Relaxed surfaces of BaLaY4O8 (Pmn21)

Miller indices refer to the conventional cell with roughly a = 3.4 Å, b = 10.2 Å, c = 12.1 Å. A slab's termination, or an adsorbate's site, needn't be the most stable one. Unless it was free, the lattice is the bulk crystal's, which may come from another functional.

A (010) slab (8 Ba, 8 La, 64 O and 32 Y atoms), relaxed in r2SCAN:
112
Lattice="6.83 0 0 0 12.0979 0 0 0 36.2811" pbc="T T F"
Ba 1.679 11.031 7.69
Ba 3.589 4.218 7.935
O 1.743 1.49 8.382
O 4.991 2.198 8.57
O 1.821 5.82 9.394
O 5.03 5.842 9.358
Y 6.769 1.537 9.62
Y 0.021 7.202 9.679
O 3.309 11.181 9.728
O 0.101 11.308 9.705
Y 3.4 1.341 9.779
Y 3.397 7.384 9.774
O 1.655 8.5 10.623
O 5.179 8.469 10.565
O 3.393 3.349 10.881
Y 5.153 10.705 10.92
O 0.018 3.298 11.014
Y 1.692 10.783 11.233
Y 1.713 4.714 11.321
Y 5.127 4.695 11.293
O 5.127 0.859 11.352
O 1.741 0.937 11.462
O 6.824 6.244 11.784
O 3.426 6.269 11.875
O 3.445 9.97 12.592
O 6.787 10.009 12.598
La 5.127 7.978 12.948
La 0.005 1.856 13.019
La 1.7 7.945 12.963
La 3.422 1.871 13.07
O 5.117 3.87 13.435
O 1.717 3.853 13.457
O 1.714 0.27 14.297
O 5.115 0.309 14.312
Y 3.416 4.751 14.738
O 6.824 7.004 14.731
Y 3.421 10.806 14.692
Y 6.821 10.815 14.7
Y 0.001 4.721 14.751
O 3.42 7.023 14.754
O 1.702 9.448 15.246
O 5.126 9.452 15.264
O 0.002 2.619 15.684
O 3.414 2.616 15.664
O 1.708 5.187 16.26
O 5.122 5.181 16.261
Y 1.707 7.418 16.298
Y 5.123 7.415 16.295
Y 1.708 1.33 16.354
Y 5.123 1.336 16.36
O 0 11.886 16.738
O 3.415 11.881 16.737
O 0 8.019 17.719
O 3.414 8.023 17.713
Ba 1.707 10.311 18.114
Ba 5.122 10.311 18.119
Ba 0 4.262 18.167
Ba 3.415 4.262 18.162
O 1.707 1.97 18.562
O 5.123 1.974 18.568
O 1.708 5.837 19.543
O 5.123 5.833 19.544
Y 0 7.379 19.927
Y 3.415 7.385 19.921
Y 0.001 1.369 19.983
Y 3.415 1.366 19.986
O 3.415 11.23 20.021
O 6.829 11.236 20.021
O 1.705 8.668 20.597
O 5.123 8.665 20.617
O 0.006 3.399 21.035
O 3.412 3.403 21.017
O 1.714 0.955 21.55
O 5.118 0.974 21.527
Y 1.706 10.77 21.53
Y 5.122 10.8 21.543
Y 1.716 4.766 21.581
Y 5.116 4.757 21.589
O 6.824 6.319 21.984
O 3.423 6.358 21.969
O 3.42 9.919 22.846
O 6.821 9.902 22.825
La 5.116 7.92 23.211
La 0.007 1.896 23.318
La 3.41 1.929 23.333
La 1.702 7.904 23.262
O 5.093 3.921 23.689
O 1.75 3.96 23.683
O 5.111 0.22 24.406
O 1.714 0.195 24.497
O 6.796 6.986 24.819
O 3.411 6.908 24.929
Y 0.015 4.734 25.048
Y 3.411 10.744 24.988
Y 6.825 10.763 24.96
O 1.689 9.347 25.267
Y 3.385 4.656 25.361
O 5.144 9.398 25.4
O 3.359 2.42 25.716
O 0.053 2.451 25.658
Y 5.14 1.335 26.507
Y 5.138 7.39 26.502
Y 1.686 1.153 26.603
O 5.229 5.132 26.553
O 1.607 5.259 26.576
Y 1.768 7.586 26.661
O 3.508 11.891 26.923
O 6.716 11.869 26.887
O 3.546 8.247 27.711
O 6.794 7.539 27.899
Ba 4.949 10.267 28.346
Ba 0.028 4.982 28.591

A (010) slab with Ba2 beyond the crystal's formula (6 Ba, 4 La, 32 O and 16 Y atoms), relaxed in r2SCAN:
58
Lattice="6.83 0 0 0 12.0979 0 0 0 26.0547" pbc="T T F"
Ba 1.697 10.482 7.728
Ba 0.004 4.209 7.827
Ba 3.412 4.202 7.836
O 1.706 2.363 8.641
O 5.125 2.397 8.654
O 1.705 5.673 9.342
O 5.126 5.712 9.302
O 0.132 11.278 9.643
O 3.281 11.27 9.641
Y 0.015 7.273 9.723
Y 3.402 7.281 9.71
Y 3.419 1.439 9.795
Y 6.827 1.448 9.798
O 1.706 8.527 10.489
O 5.126 8.453 10.473
Y 5.123 10.687 10.868
O 3.425 3.31 11.085
O 6.819 3.307 11.117
Y 1.708 10.797 11.226
O 5.121 0.836 11.306
O 1.71 0.941 11.408
Y 1.716 4.679 11.406
Y 5.114 4.699 11.399
O 3.405 6.305 11.728
O 0.011 6.264 11.762
O 3.465 10.001 12.494
O 6.781 9.988 12.486
La 1.712 7.913 12.927
La 5.119 7.961 12.925
La 3.418 1.912 13.13
La 6.825 1.864 13.128
O 1.757 3.939 13.568
O 5.073 3.952 13.56
O 1.697 0.215 14.293
O 5.133 0.256 14.327
O 6.827 6.99 14.647
Y 6.822 10.728 14.649
O 3.416 6.885 14.749
Y 3.424 10.748 14.655
Y 6.829 4.748 14.829
O 1.718 9.356 14.938
O 5.113 9.359 14.97
Y 3.414 4.638 15.186
O 3.412 2.404 15.582
O 0.001 2.478 15.566
Y 1.692 1.224 16.331
Y 5.135 1.232 16.344
Y 1.711 7.497 16.257
Y 5.119 7.488 16.26
O 1.576 5.229 16.412
O 5.256 5.221 16.414
O 0.002 11.722 16.713
O 3.412 11.761 16.753
O 0.002 8.412 17.414
O 3.413 8.446 17.401
Ba 1.704 10.258 18.228
Ba 5.126 10.251 18.219
Ba 0.011 4.433 18.327

A (010) slab (2 Ba, 2 La, 16 O and 8 Y atoms), relaxed in r2SCAN:
28
Lattice="3.415 0 0 0 12.0979 0 0 0 25.9981" pbc="T T F"
Ba 0 4.197 7.852
O 1.707 2.385 8.587
O 1.707 5.726 9.287
Y 0 1.418 9.733
Y 0 7.29 9.731
O 0 11.34 9.78
O 1.707 8.48 10.448
O 0 3.345 11.005
Y 1.707 10.732 10.959
O 1.707 0.956 11.382
Y 1.707 4.68 11.373
O 0 6.319 11.714
O 0 9.906 12.523
La 1.707 7.935 12.945
La 0 1.886 13.053
O 1.707 3.857 13.475
O 1.707 0.27 14.284
O 0 7.005 14.616
Y 0 10.728 14.625
Y 0 4.683 15.039
O 1.707 9.394 14.993
O 0 2.431 15.55
O 1.707 5.291 16.218
Y 1.707 1.241 16.267
Y 1.707 7.467 16.265
O 0 11.775 16.711
O 0 8.434 17.411
Ba 1.707 10.246 18.146
